Relaxed structures from a DFT study of these cases:
- an O vacancy with added S near the interface of amorphous HfO2 on amorphous In2O3
- an O vacancy near the interface of amorphous HfO2 on amorphous In2O3

They can include metastable forms and reference structures, such as a clean host or a free molecule. Learned potentials proposed many of the starting structures, and made any amorphous part.

A periodic cell (Hf40In52O157S, charge +1, net moment 1 μB), relaxed in r2SCAN:
250
Lattice="11 0 0 0 11 0 0 0 26.2338" pbc="T T T"
O 7.787 3.734 0.008
O 10.842 9.507 0.005
O 9.518 7.138 0.225
Hf 7.714 8.149 0.201
Hf 5.699 5.417 0.346
O 5.835 9.459 0.29
O 0.036 4.594 0.419
In 1.86 5.712 0.488
O 3.982 6.385 0.509
In 9.819 0.279 0.62
O 1.038 0.804 0.635
O 7.704 0.942 0.756
O 2.736 3.689 1.013
O 2.794 9.636 1.159
In 5.728 0.328 1.435
In 4.322 8.24 1.386
In 0.775 2.932 1.461
O 3.775 1.259 1.626
O 6.594 7.107 1.624
O 8.667 9.354 1.642
O 9.906 2.015 1.912
In 10.733 8.301 1.885
O 1.525 7.192 2.044
In 7.915 2.858 2.081
O 5.612 4.559 2.132
In 2.126 0.132 2.488
O 6.099 1.989 2.695
In 4.198 3.041 2.735
O 1.007 4.707 2.941
O 0.222 10.125 3.078
O 8.238 4.669 3.16
O 5.654 10.124 3.247
O 1.37 1.929 3.326
In 7.535 9.149 3.333
O 4.307 7.431 3.367
In 6.45 5.942 3.482
In 10.163 5.32 3.654
O 10.006 7.438 3.723
In 2.378 6.382 3.759
In 10.297 1.409 3.941
O 8.263 1.937 4.104
O 3.51 4.481 4.192
O 7.15 7.571 4.525
O 2.706 10.505 4.517
In 6.356 0.891 4.599
O 4.337 1.955 4.672
In 1.59 3.564 4.702
O 10.435 3.395 4.829
In 4.276 8.991 4.834
O 7.949 10.382 4.937
In 0.818 9.524 5.033
O 2.27 7.98 5.247
In 8.263 3.59 5.445
O 6.393 4.994 5.428
O 1.276 5.553 5.57
O 10.766 0.422 5.7
O 9.226 5.475 5.703
In 8.946 7.501 5.664
In 4.811 3.658 5.834
In 3.232 0.801 6.157
O 6.701 2.373 6.218
O 5.137 10.641 6.162
O 1.866 2.505 6.481
O 10.396 8.832 6.477
O 4.635 7.868 6.621
In 9.048 10.519 6.658
In 10.767 4.852 6.996
In 2.631 6.674 6.975
In 6.001 6.284 7.169
O 7.581 7.827 7.24
O 4.17 5.132 7.251
O 4.247 2.267 7.48
O 9.684 3.017 7.462
In 0.361 1.518 7.558
O 1.914 10.815 7.634
In 6.043 1.305 7.871
In 5.773 9.271 7.889
O 7.452 10.725 8.023
O 1.569 4.948 8.13
O 10.144 6.403 8.285
O 10.178 0.015 8.417
In 2.964 3.531 8.509
O 7.308 5.071 8.575
O 1.776 7.629 8.614
In 0.43 9.196 8.589
O 4.731 10.886 8.996
In 8.335 7.045 9.06
O 5.811 7.534 9.097
In 8.742 3.397 9.338
O 1.556 2.071 9.397
In 2.707 0.247 9.624
O 6.675 2.272 9.622
In 0.725 6 9.707
O 9.607 8.773 9.696
O 10.455 4.314 10.031
In 8.675 10.725 9.987
In 6.058 4.371 10.13
O 4.066 4.055 10.163
O 1.392 9.889 10.488
O 9.39 1.706 10.642
O 6.781 9.9 10.627
In 5.661 0.652 10.861
In 0.411 2.814 11.091
O 7.939 7.156 11.139
In 5.83 7.926 11.119
O 7.844 4.148 11.266
O 3.683 0.866 11.414
O 1.686 4.691 11.464
O 0.493 7.107 11.451
O 5.722 5.778 11.696
In 9.675 8.201 11.771
In 3.666 5.197 11.941
O 3.696 7.435 11.932
In 1.964 8.603 12.012
O 9.037 10.22 12.136
In 8.315 2.484 12.393
O 6.758 1.085 12.541
In 7.668 5.693 12.744
O 1.033 1.542 12.752
O 10.249 3.602 12.851
In 0.219 5.426 12.871
In 3.148 1.916 13.122
O 4.475 3.466 13.142
O 5.901 8.744 13.058
O 0.161 8.959 13.293
In 10.58 10.963 13.321
O 9.459 6.73 13.362
In 7.285 10.256 13.436
O 3.024 9.186 13.8
O 9.296 1.562 14.035
O 7.275 3.66 14.103
O 3.888 5.802 14.087
O 1.583 3.907 14.198
Hf 4.42 7.8 14.169
O 6.532 6.183 14.45
Hf 0.152 2.632 14.637
O 0.723 6.365 14.668
O 3.754 0.85 14.834
Hf 5.35 4.344 14.768
O 8.773 9.346 14.894
Hf 10.399 7.901 15.017
O 0.535 0.53 15.127
O 7.003 0.47 15.267
In 2.278 10.395 15.322
Hf 2.347 5.427 15.504
Hf 8.039 2.408 15.589
O 9.752 3.78 15.645
O 5.674 8.348 15.636
O 1.024 8.724 15.849
O 3.585 3.815 15.945
O 3.139 7.219 16.071
O 5.981 2.798 16.219
O 9.091 6.656 16.179
Hf 5.129 0.932 16.364
Hf 6.997 6.995 16.355
O 9.276 1.151 16.622
O 0.954 2.449 16.604
O 5.653 5.457 16.638
Hf 8.286 10.368 16.664
S 4.405 9.513 17.074
Hf 9.395 4.915 17.278
O 10.187 9.82 17.279
O 8.055 3.427 17.448
O 1.702 5.07 17.367
Hf 0.123 0.775 17.48
Hf 2.126 8.281 17.494
O 7.51 8.645 17.457
O 1.782 10.487 17.55
O 6.543 0.292 17.736
O 3.747 1.322 17.734
Hf 2.585 3.152 17.673
Hf 6.26 4.184 18.005
O 0.393 7.329 18.066
O 7.596 5.808 18.206
O 4.408 3.669 18.538
O 10.571 4.494 18.795
O 1.468 1.646 19.006
Hf 10.054 8.705 19.03
Hf 6.495 9.72 19.025
O 8.469 10.274 18.981
O 10.051 1.584 19.097
O 2.978 6.759 19.183
O 5.812 7.827 19.24
Hf 2.867 0.145 19.374
Hf 1.181 5.841 19.377
O 2.379 9.143 19.53
O 2.146 3.936 19.643
O 8.85 7.432 19.901
O 6.135 4.537 20.117
O 4.726 10.213 20.122
Hf 0.195 2.97 20.16
Hf 7.049 6.509 20.272
O 10.632 10.072 20.31
Hf 4.005 8.025 20.369
Hf 8.861 0.664 20.46
Hf 4.149 3.627 20.526
O 3.9 1.64 20.562
O 7.141 1.831 20.625
O 0.344 7.492 20.552
O 7.091 10.268 21.056
O 0.282 4.965 21.178
O 8.44 5.202 21.231
O 1.945 10.929 21.324
O 9.53 2.579 21.363
O 5.361 6.902 21.463
Hf 5.591 0.727 21.579
Hf 0.972 9.159 21.663
Hf 7.434 3.56 21.812
Hf 9.85 6.61 21.844
O 3.198 4.713 21.938
O 1.076 2.524 22.011
O 2.809 8.086 22.001
O 7.77 7.609 22.071
O 5.342 2.865 22.193
O 9.247 0.205 22.389
O 10.024 8.607 22.602
O 4.199 0.044 22.82
Hf 8.025 9.606 22.892
Hf 2.359 1.098 22.97
Hf 1.294 4.497 23.006
O 6.399 4.905 23.066
O 0.706 6.558 23.125
Hf 10.153 1.879 23.324
Hf 6.337 6.911 23.369
O 6.739 0.397 23.523
O 8.14 2.874 23.54
Hf 4.415 4.413 23.598
O 6.129 8.93 23.648
O 1.195 9.144 23.773
O 0.703 0.709 23.94
O 2.971 2.864 23.856
O 9.32 6.33 23.895
O 4.473 6.461 23.921
O 10.719 3.747 23.997
Hf 2.605 7.361 23.958
O 2.457 5.268 24.51
Hf 10.48 7.955 24.634
Hf 4.994 10.355 24.578
O 8.578 9.055 24.787
O 3.536 8.926 24.929
O 3.077 0.445 24.96
O 9.286 1.218 25.049
Hf 7.368 1.869 25.129
In 9.419 4.867 25.403
O 6.872 6.596 25.357
O 5.042 3.869 25.462
O 5.459 1.141 25.635
O 1.29 7.463 25.585
Hf 1.778 10.05 25.637
In 3.553 2.266 25.913

A periodic cell (Hf40In52O157S, charge +1, net moment 1 μB), relaxed in r2SCAN:
250
Lattice="11 0 0 0 11 0 0 0 26.2338" pbc="T T T"
O 10.88 9.512 0.016
Hf 7.712 8.178 0.216
O 5.851 9.5 0.247
Hf 5.538 5.529 0.314
O 9.518 7.166 0.256
O 10.985 4.591 0.433
O 3.858 6.506 0.538
In 9.834 0.258 0.622
O 1.073 0.844 0.579
In 1.784 5.727 0.636
O 7.738 0.897 0.738
O 2.725 3.708 0.992
O 2.802 9.692 1.133
In 5.741 0.37 1.387
In 0.776 2.919 1.417
In 4.347 8.33 1.452
O 3.791 1.295 1.589
O 6.489 7.243 1.662
O 8.673 9.355 1.668
O 9.921 1.998 1.886
In 10.712 8.35 1.913
In 7.947 2.876 2.038
O 5.571 4.641 2.083
O 1.494 7.28 2.122
In 2.144 0.163 2.469
O 6.113 2.042 2.641
In 4.201 3.084 2.696
O 1.036 4.769 2.902
O 8.255 4.72 3.057
O 0.205 10.201 3.081
O 5.626 10.153 3.193
O 1.386 1.96 3.292
In 7.482 9.149 3.326
O 4.258 7.488 3.409
In 6.488 5.943 3.452
In 10.166 5.335 3.616
O 10.005 7.452 3.74
In 2.368 6.44 3.81
In 10.304 1.407 3.907
O 8.27 1.975 4.074
O 3.515 4.503 4.181
In 6.357 0.928 4.548
O 7.148 7.568 4.531
O 2.692 10.536 4.499
O 4.349 1.975 4.633
In 1.593 3.594 4.671
O 10.447 3.412 4.753
In 4.249 9.026 4.864
O 7.926 10.413 4.905
In 0.809 9.568 5.04
O 2.247 8.03 5.316
O 6.421 4.991 5.401
In 8.304 3.575 5.474
O 1.295 5.567 5.58
O 10.746 0.454 5.692
O 9.246 5.473 5.69
In 8.957 7.501 5.655
In 4.82 3.679 5.803
In 3.226 0.837 6.126
O 5.128 10.66 6.135
O 6.705 2.375 6.192
O 1.853 2.537 6.463
O 10.383 8.859 6.472
O 4.642 7.876 6.623
In 9.028 10.536 6.632
In 10.784 4.886 7.013
In 2.647 6.699 7.013
In 6.023 6.288 7.138
O 4.188 5.143 7.239
O 7.596 7.833 7.232
O 4.245 2.283 7.445
O 9.67 3.039 7.414
In 0.355 1.53 7.544
O 1.907 10.835 7.597
In 6.033 1.301 7.826
In 5.784 9.273 7.873
O 7.446 10.729 8.002
O 1.586 4.988 8.146
O 10.173 6.457 8.276
O 10.168 0.025 8.399
In 2.96 3.538 8.481
O 7.318 5.078 8.563
In 0.4 9.187 8.582
O 1.788 7.656 8.657
O 4.726 10.883 8.957
In 8.352 7.057 9.057
O 5.813 7.527 9.063
In 8.722 3.386 9.316
O 1.548 2.086 9.382
In 2.694 0.248 9.582
O 6.671 2.283 9.572
In 0.722 6.016 9.739
O 9.612 8.776 9.721
O 10.447 4.314 9.95
In 8.693 10.729 9.98
In 6.046 4.374 10.106
O 4.051 4.037 10.154
O 1.365 9.922 10.479
O 9.39 1.724 10.634
O 6.796 9.9 10.601
In 5.676 0.652 10.802
In 0.399 2.865 11.078
O 7.935 7.163 11.125
In 5.818 7.909 11.07
O 7.829 4.139 11.255
O 3.696 0.849 11.354
O 1.642 4.725 11.481
O 0.469 7.127 11.484
O 5.712 5.778 11.665
In 9.651 8.208 11.832
In 3.647 5.198 11.92
O 3.67 7.412 11.873
In 1.945 8.605 11.969
O 9.058 10.248 12.117
In 8.313 2.488 12.4
O 6.751 1.088 12.492
O 1.056 1.581 12.743
In 7.671 5.698 12.713
O 10.245 3.626 12.842
In 3.187 1.912 13.034
In 0.2 5.485 12.97
O 5.882 8.727 12.981
O 4.476 3.481 13.109
In 10.615 10.984 13.293
O 9.433 6.722 13.386
O 0.145 8.98 13.362
In 7.259 10.246 13.364
O 3.046 9.187 13.695
O 9.332 1.552 14.029
O 7.279 3.587 14.124
O 3.857 5.795 14.067
Hf 4.419 7.78 14.092
O 1.533 3.998 14.206
O 6.505 6.125 14.41
Hf 0.167 2.649 14.603
O 3.79 0.906 14.758
Hf 5.347 4.324 14.757
O 0.671 6.424 14.812
O 8.641 9.274 14.796
O 0.599 0.541 15.136
O 6.994 0.462 15.209
Hf 10.4 8.036 15.185
In 2.367 10.414 15.212
Hf 2.341 5.449 15.529
O 5.701 8.318 15.517
Hf 8.055 2.347 15.605
O 9.748 3.723 15.657
O 1.172 8.817 15.838
O 3.584 3.814 15.94
O 3.198 7.194 16.097
O 5.994 2.8 16.221
O 9.071 6.616 16.195
Hf 5.132 0.951 16.335
Hf 6.997 6.968 16.309
O 9.295 0.986 16.609
O 0.959 2.484 16.594
O 5.661 5.439 16.636
Hf 8.211 10.26 16.591
S 4.392 9.569 16.832
O 9.989 9.266 16.997
Hf 9.386 4.885 17.273
Hf 0.177 0.848 17.448
O 1.746 5.065 17.406
O 8.066 3.38 17.467
Hf 2.222 8.325 17.468
O 7.306 8.614 17.455
O 6.565 0.287 17.666
O 3.682 1.26 17.677
Hf 2.604 3.154 17.688
O 1.555 10.389 17.821
Hf 6.268 4.152 18.004
O 0.562 7.352 18.113
O 7.587 5.792 18.204
O 4.438 3.552 18.553
O 10.579 4.489 18.785
O 8.557 10.237 18.874
O 1.488 1.68 18.972
Hf 10.112 8.669 18.99
Hf 6.513 9.779 19.046
O 10.076 1.571 19.061
Hf 2.896 0.128 19.4
Hf 1.19 5.805 19.407
O 2.895 9.024 19.401
O 3.111 6.384 19.456
O 5.79 7.937 19.457
O 2.139 3.906 19.664
O 8.964 7.354 19.853
O 4.895 10.698 19.917
Hf 0.214 2.954 20.148
O 6.161 4.536 20.087
Hf 7.106 6.494 20.237
O 10.624 10.025 20.333
Hf 8.912 0.618 20.431
Hf 4.122 3.679 20.537
Hf 4.001 7.696 20.542
O 7.2 1.831 20.596
O 0.428 7.5 20.601
O 3.691 1.727 20.765
O 7.16 10.272 21.02
O 0.283 4.955 21.186
O 9.566 2.536 21.34
O 8.442 5.201 21.258
O 1.97 10.8 21.273
Hf 5.616 0.796 21.53
O 5.463 6.67 21.555
Hf 7.47 3.535 21.816
Hf 0.916 9.128 21.783
Hf 9.876 6.59 21.864
O 1.083 2.505 21.997
O 3.213 4.765 21.96
O 7.805 7.629 22.01
O 5.387 2.888 22.141
O 2.773 8.035 22.101
O 9.289 0.173 22.367
O 10.027 8.579 22.646
O 4.262 10.968 22.744
Hf 2.471 1.103 22.851
Hf 8.027 9.601 22.885
Hf 1.319 4.482 23.024
O 6.484 4.809 23.197
O 0.633 6.497 23.202
Hf 10.225 1.824 23.288
Hf 6.513 6.822 23.409
O 6.782 0.341 23.503
O 8.208 2.795 23.501
Hf 4.453 4.432 23.609
O 6.155 8.855 23.637
O 0.804 0.629 23.827
O 3.009 2.864 23.811
O 9.192 6.317 23.891
O 1.175 9.063 23.86
O 10.75 3.699 24.004
O 4.596 6.449 24.041
Hf 2.643 7.325 24.073
O 2.507 5.251 24.495
Hf 5.038 10.331 24.542
Hf 10.476 7.911 24.695
O 8.576 9.043 24.797
O 3.141 0.465 24.879
O 3.539 8.945 24.938
O 9.365 1.143 25.015
Hf 7.443 1.807 25.102
In 9.408 4.803 25.352
O 6.909 6.57 25.445
O 4.995 3.909 25.501
O 5.499 1.158 25.579
O 1.263 7.363 25.627
Hf 1.798 10.125 25.593
In 3.565 2.277 25.879
O 7.866 3.61 26.184

A periodic cell (Hf40In52O157S, charge +2), relaxed in r2SCAN:
250
Lattice="11 0 0 0 11 0 0 0 26.2338" pbc="T T T"
O 10.862 9.496 0.009
Hf 7.697 8.156 0.221
O 5.826 9.478 0.247
Hf 5.541 5.505 0.325
O 9.501 7.149 0.251
O 10.979 4.572 0.425
O 3.853 6.477 0.52
In 9.818 0.246 0.617
O 1.055 0.829 0.573
In 1.774 5.711 0.632
O 7.723 0.883 0.73
O 2.715 3.694 0.983
O 2.782 9.683 1.119
In 5.728 0.351 1.388
In 0.766 2.903 1.413
In 4.312 8.306 1.433
O 3.778 1.28 1.584
O 6.482 7.199 1.646
O 8.655 9.338 1.669
O 9.908 1.984 1.884
In 10.703 8.34 1.912
In 7.935 2.859 2.041
O 5.561 4.615 2.09
O 1.492 7.273 2.108
In 2.13 0.15 2.465
O 6.101 2.023 2.639
In 4.188 3.063 2.7
O 1.025 4.764 2.898
O 8.244 4.699 3.066
O 0.191 10.193 3.079
O 5.62 10.148 3.206
O 1.377 1.951 3.288
In 7.478 9.149 3.339
O 4.244 7.48 3.396
In 6.48 5.927 3.452
In 10.154 5.328 3.616
O 10.005 7.448 3.744
In 2.354 6.429 3.805
In 10.296 1.396 3.907
O 8.26 1.954 4.075
O 3.503 4.487 4.182
O 7.14 7.555 4.523
O 2.676 10.529 4.5
In 6.346 0.92 4.553
O 4.344 1.959 4.64
In 1.58 3.585 4.668
O 10.435 3.403 4.752
In 4.23 9.015 4.853
O 7.898 10.396 4.937
In 0.79 9.556 5.037
O 2.232 8.021 5.309
O 6.408 4.977 5.402
In 8.293 3.565 5.464
O 1.284 5.559 5.579
O 10.732 0.445 5.698
O 9.231 5.467 5.687
In 8.945 7.496 5.658
In 4.807 3.668 5.806
In 3.211 0.828 6.129
O 6.702 2.36 6.201
O 5.106 10.641 6.152
O 1.845 2.532 6.463
O 10.367 8.855 6.481
O 4.62 7.859 6.621
In 9.013 10.532 6.649
In 10.769 4.889 7.008
In 2.628 6.694 7.011
In 6.011 6.284 7.126
O 4.176 5.136 7.243
O 7.569 7.832 7.224
O 9.661 3.045 7.419
In 0.345 1.532 7.543
O 4.233 2.272 7.454
O 1.899 10.832 7.615
In 6.027 1.303 7.843
In 5.748 9.275 7.845
O 7.431 10.715 8.05
O 1.569 4.989 8.15
O 10.14 6.454 8.277
O 10.157 0.031 8.407
In 2.953 3.543 8.475
O 7.293 5.102 8.571
In 0.386 9.197 8.585
O 1.766 7.657 8.659
O 4.738 10.887 8.997
In 8.321 7.074 9.062
O 5.821 7.576 9.094
In 8.705 3.414 9.307
O 1.543 2.091 9.382
In 2.691 0.251 9.592
O 6.658 2.314 9.58
In 0.694 6.026 9.73
O 9.582 8.784 9.723
O 10.427 4.328 9.967
In 8.675 10.746 9.982
In 6.039 4.414 10.127
O 4.049 4.051 10.152
O 1.349 9.931 10.493
O 9.372 1.743 10.624
In 5.655 0.73 10.828
O 6.789 9.965 10.781
In 0.392 2.866 11.063
O 7.903 7.177 11.146
In 5.825 7.954 11.1
O 7.818 4.194 11.263
O 3.672 0.87 11.372
O 1.619 4.729 11.481
O 0.444 7.128 11.489
O 5.681 5.802 11.722
In 9.626 8.21 11.829
In 3.617 5.178 11.91
O 3.651 7.421 11.897
In 1.916 8.61 11.978
O 9.075 10.267 12.105
In 8.318 2.537 12.376
O 6.731 1.182 12.527
O 1.033 1.58 12.738
O 10.237 3.624 12.84
In 7.616 5.727 12.778
In 0.163 5.484 12.956
In 3.157 1.914 13.063
O 4.47 3.465 13.125
O 5.884 8.719 13.067
In 7.255 10.292 13.293
In 10.614 10.994 13.264
O 9.396 6.732 13.4
O 0.118 8.975 13.369
O 3.025 9.154 13.723
O 9.295 1.573 14.014
O 3.779 5.762 14.046
Hf 4.392 7.72 14.019
O 7.277 3.76 14.146
O 1.528 3.96 14.195
O 6.353 6.318 14.457
Hf 0.147 2.633 14.597
O 3.75 0.866 14.77
Hf 5.292 4.355 14.764
O 0.612 6.387 14.82
O 8.597 9.28 14.791
O 0.553 0.517 15.116
O 6.983 0.47 15.191
Hf 10.37 8.04 15.168
In 2.318 10.391 15.23
Hf 2.282 5.42 15.525
Hf 8.042 2.379 15.568
O 9.747 3.732 15.651
O 5.391 8.454 15.711
O 1.159 8.761 15.826
O 3.568 3.799 15.939
O 3.175 7.14 16.112
O 5.979 2.802 16.174
O 9.006 6.621 16.189
Hf 5.141 0.953 16.304
Hf 6.978 6.967 16.366
O 9.284 1.029 16.588
O 0.958 2.44 16.578
Hf 8.213 10.301 16.573
O 5.626 5.433 16.653
S 4.529 9.424 16.729
O 9.994 9.31 16.986
Hf 9.37 4.881 17.263
Hf 0.168 0.81 17.431
O 8.044 3.385 17.446
O 1.701 5.003 17.393
O 7.258 8.648 17.388
Hf 2.211 8.278 17.467
O 6.555 0.297 17.655
O 3.704 1.142 17.658
Hf 2.59 3.122 17.677
O 1.637 10.388 17.71
Hf 6.245 4.132 17.999
O 0.528 7.326 18.083
O 7.556 5.8 18.175
O 4.436 3.459 18.541
O 10.549 4.471 18.778
O 1.488 1.653 18.95
O 8.539 10.226 18.855
O 10.078 1.544 19.048
Hf 10.091 8.653 18.977
Hf 6.5 9.783 19.039
O 2.931 9.049 19.334
Hf 2.893 0.126 19.415
Hf 1.161 5.782 19.394
O 3.058 6.438 19.363
O 5.783 7.928 19.411
O 2.137 3.893 19.643
O 8.913 7.366 19.825
O 4.895 10.692 19.913
Hf 0.203 2.933 20.139
O 6.131 4.532 20.065
Hf 7.079 6.489 20.243
O 10.63 10.014 20.295
Hf 8.9 0.609 20.421
Hf 4.117 3.639 20.532
Hf 3.981 7.693 20.504
O 7.19 1.819 20.585
O 0.392 7.484 20.572
O 3.667 1.699 20.776
O 7.157 10.255 21.01
O 0.272 4.932 21.168
O 8.434 5.182 21.223
O 9.556 2.518 21.327
O 1.951 10.772 21.272
Hf 5.62 0.775 21.547
O 5.433 6.689 21.524
Hf 7.462 3.523 21.809
Hf 0.888 9.109 21.777
O 3.209 4.753 21.926
Hf 9.859 6.568 21.862
O 1.073 2.484 21.979
O 7.787 7.598 22.011
O 5.381 2.866 22.129
O 2.744 8.027 22.055
O 9.286 0.152 22.351
O 10.003 8.56 22.631
O 4.246 10.948 22.738
Hf 2.461 1.086 22.846
Hf 8.017 9.585 22.881
Hf 1.311 4.461 23.006
O 6.458 4.816 23.152
O 0.635 6.487 23.164
Hf 10.212 1.807 23.284
Hf 6.471 6.826 23.407
O 6.768 0.337 23.482
O 8.194 2.793 23.494
Hf 4.433 4.426 23.598
O 6.136 8.857 23.617
O 0.791 0.618 23.826
O 2.997 2.854 23.791
O 1.15 9.049 23.849
O 9.205 6.292 23.885
O 10.743 3.683 23.988
O 4.559 6.451 23.997
Hf 2.612 7.314 24.047
O 2.497 5.237 24.469
Hf 5.016 10.316 24.542
Hf 10.456 7.895 24.694
O 8.554 9.02 24.788
O 3.127 0.459 24.872
O 3.512 8.934 24.92
O 9.345 1.129 25.004
Hf 7.426 1.802 25.102
In 9.403 4.782 25.349
O 6.885 6.559 25.424
O 4.992 3.899 25.481
O 5.487 1.141 25.573
O 1.242 7.332 25.608
Hf 1.776 10.122 25.583
In 3.559 2.269 25.872
O 7.851 3.602 26.182

A periodic cell (Hf40In52O157S, charge +2), relaxed in r2SCAN:
250
Lattice="11 0 0 0 11 0 0 0 26.2338" pbc="T T T"
O 10.85 9.505 0.016
Hf 7.68 8.156 0.238
Hf 5.592 5.47 0.348
O 9.493 7.151 0.278
O 5.796 9.459 0.265
O 10.953 4.598 0.454
O 3.891 6.431 0.528
O 1.042 0.85 0.56
In 1.789 5.704 0.629
In 9.79 0.238 0.65
O 7.698 0.891 0.75
O 2.701 3.689 0.984
O 2.764 9.713 1.098
In 5.71 0.336 1.405
In 0.747 2.908 1.393
In 4.243 8.29 1.39
O 3.775 1.288 1.589
O 6.532 7.158 1.653
O 8.662 9.365 1.653
O 9.892 1.998 1.89
In 10.739 8.341 1.898
In 7.915 2.877 2.06
O 5.606 4.592 2.118
O 1.557 7.296 2.097
In 2.123 0.169 2.453
O 6.104 2.004 2.658
In 4.204 3.065 2.697
O 1.04 4.788 2.892
O 0.208 10.193 3.056
O 8.232 4.697 3.15
O 5.637 10.153 3.227
O 1.367 1.971 3.272
In 7.51 9.176 3.332
O 4.298 7.474 3.366
In 6.43 5.99 3.475
In 10.169 5.35 3.6
O 10.038 7.461 3.726
In 2.391 6.443 3.799
In 10.305 1.447 3.921
O 8.277 1.987 4.084
O 3.536 4.518 4.156
O 7.181 7.597 4.536
O 2.711 10.551 4.473
In 6.367 0.935 4.569
O 4.343 1.998 4.637
In 1.625 3.596 4.64
O 10.47 3.451 4.789
In 4.279 9.048 4.81
O 7.969 10.439 4.888
In 0.833 9.57 5.003
O 2.273 8.041 5.287
In 8.256 3.663 5.38
O 6.397 5.049 5.411
O 1.359 5.57 5.572
O 10.807 0.474 5.675
O 9.256 5.501 5.696
In 8.98 7.527 5.654
In 4.814 3.706 5.801
In 3.251 0.845 6.115
O 5.156 10.694 6.119
O 6.704 2.448 6.171
O 1.885 2.551 6.441
O 4.683 7.908 6.545
O 10.411 8.882 6.451
In 9.089 10.586 6.598
In 10.842 4.829 6.931
In 2.686 6.717 6.997
In 6.024 6.327 7.149
O 4.206 5.158 7.255
O 7.622 7.842 7.278
In 0.406 1.558 7.548
O 4.267 2.302 7.452
O 9.74 3.031 7.46
O 1.949 10.855 7.594
In 6.082 1.372 7.825
In 5.831 9.324 7.83
O 7.498 10.813 7.918
O 1.608 4.955 8.145
O 10.302 6.437 8.172
O 10.236 0.034 8.383
In 3.013 3.559 8.499
In 0.486 9.207 8.532
O 7.351 5.117 8.599
O 1.844 7.649 8.657
O 4.77 10.937 8.934
In 8.534 6.997 8.981
O 5.594 7.533 8.973
In 8.753 3.407 9.313
O 1.59 2.113 9.412
In 2.75 0.281 9.568
O 6.717 2.326 9.593
In 0.761 6.009 9.71
O 9.697 8.756 9.667
In 8.783 10.74 9.92
O 10.416 4.386 10.042
O 4.117 4.058 10.182
In 6.093 4.443 10.157
O 6.873 9.881 10.331
O 1.431 9.928 10.422
O 9.426 1.752 10.641
In 5.752 0.606 10.771
In 6.083 7.929 10.865
O 8.047 7.066 11.04
In 0.399 2.875 11.099
O 7.813 4.175 11.321
O 3.773 0.818 11.359
O 1.643 4.703 11.502
O 0.48 7.123 11.47
O 5.721 5.889 11.807
In 9.696 8.22 11.771
In 3.628 5.131 11.937
O 3.609 7.295 11.853
In 1.978 8.604 11.895
O 9.084 10.217 12.038
In 8.318 2.499 12.384
O 6.822 1.017 12.471
O 6.071 8.779 12.746
O 1.067 1.616 12.812
In 7.701 5.716 12.807
O 10.238 3.675 12.869
In 3.198 1.838 13.028
In 0.198 5.519 12.96
O 4.391 3.486 13.191
O 9.438 6.852 13.414
O 0.405 9.064 13.403
In 10.483 10.945 13.42
O 3.248 9.125 13.545
In 7.345 10.241 13.486
Hf 4.678 7.681 13.635
O 9.315 1.633 14.036
O 7.235 3.749 14.163
O 3.831 5.871 14.21
O 1.477 4.075 14.286
O 6.393 6.34 14.409
Hf 0.158 2.661 14.625
O 3.737 0.696 14.739
O 9.111 9.678 14.653
Hf 5.304 4.402 14.812
O 0.73 6.524 14.753
In 2.23 10.209 14.923
O 0.601 0.506 15.185
O 6.98 0.617 15.201
Hf 10.468 8.106 15.199
O 6.846 8.881 15.379
Hf 8.041 2.396 15.612
Hf 2.289 5.467 15.554
O 9.729 3.772 15.672
O 3.529 3.837 15.97
O 1.304 8.727 15.975
Hf 5.048 0.968 16.247
O 5.923 2.779 16.247
O 9.072 6.7 16.191
S 4.497 8.18 16.243
Hf 6.993 7.115 16.347
Hf 8.087 10.214 16.514
O 9.196 1 16.61
O 0.889 2.462 16.611
O 5.696 5.435 16.619
O 3.273 7.098 16.671
O 10.018 9.44 16.957
Hf 9.337 4.919 17.285
Hf 0.108 0.778 17.433
O 1.601 5.075 17.386
O 6.104 10.723 17.393
O 8.019 3.392 17.474
O 3.619 1.174 17.607
Hf 2.514 3.18 17.699
Hf 2.053 8.354 17.827
O 7.681 8.483 17.782
Hf 6.221 4.149 18.016
O 1.48 10.349 18.018
O 7.563 5.777 18.23
O 0.33 7.419 18.211
O 4.378 3.497 18.568
O 10.484 4.471 18.815
O 8.356 10.503 18.783
Hf 9.704 8.697 18.854
O 1.486 1.73 18.957
O 10.088 1.531 19.086
Hf 6.449 9.77 19.132
O 2.841 6.642 19.343
O 3.224 9.162 19.329
Hf 2.904 0.224 19.436
Hf 1.016 5.814 19.478
O 5.768 7.941 19.486
O 2.092 3.982 19.668
O 8.997 7.213 19.941
O 4.958 10.924 19.885
O 6.098 4.526 20.084
Hf 0.18 2.936 20.166
Hf 7.087 6.454 20.244
O 10.366 9.899 20.285
Hf 8.881 0.64 20.461
O 7.167 1.845 20.619
Hf 4.074 3.661 20.562
Hf 3.946 7.669 20.577
O 0.467 7.425 20.75
O 3.564 1.748 20.858
O 7.142 10.266 21.059
O 0.198 4.907 21.229
O 1.842 10.78 21.22
O 8.375 5.17 21.31
O 9.531 2.511 21.36
O 5.402 6.633 21.52
Hf 5.618 0.813 21.604
Hf 0.772 9.131 21.782
Hf 7.421 3.525 21.866
O 3.172 4.798 21.941
Hf 9.829 6.554 21.908
O 1.034 2.487 22.008
O 7.74 7.617 22.018
O 2.727 8.094 22.083
O 5.341 2.881 22.159
O 9.279 0.146 22.399
O 9.954 8.544 22.681
O 4.211 10.918 22.719
Hf 2.436 1.083 22.828
Hf 8.002 9.578 22.909
Hf 1.28 4.45 23.056
O 6.416 4.809 23.217
Hf 10.192 1.799 23.317
O 0.595 6.451 23.258
Hf 6.436 6.827 23.407
O 6.738 0.355 23.508
O 8.178 2.799 23.538
Hf 4.392 4.444 23.631
O 6.112 8.862 23.634
O 0.775 0.602 23.833
O 2.95 2.861 23.789
O 9.154 6.292 23.921
O 1.108 9.041 23.852
O 10.726 3.668 24.044
O 4.514 6.476 23.974
Hf 2.573 7.324 24.051
O 2.482 5.236 24.512
Hf 4.984 10.313 24.548
Hf 10.436 7.882 24.727
O 8.537 9.03 24.817
O 3.113 0.469 24.851
O 3.48 8.938 24.931
O 9.324 1.139 25.043
Hf 7.399 1.802 25.134
In 9.378 4.783 25.372
O 6.857 6.579 25.421
O 4.973 3.887 25.498
O 5.463 1.127 25.593
O 1.241 7.356 25.645
Hf 1.742 10.141 25.562
In 3.536 2.263 25.876
O 7.798 3.635 26.217
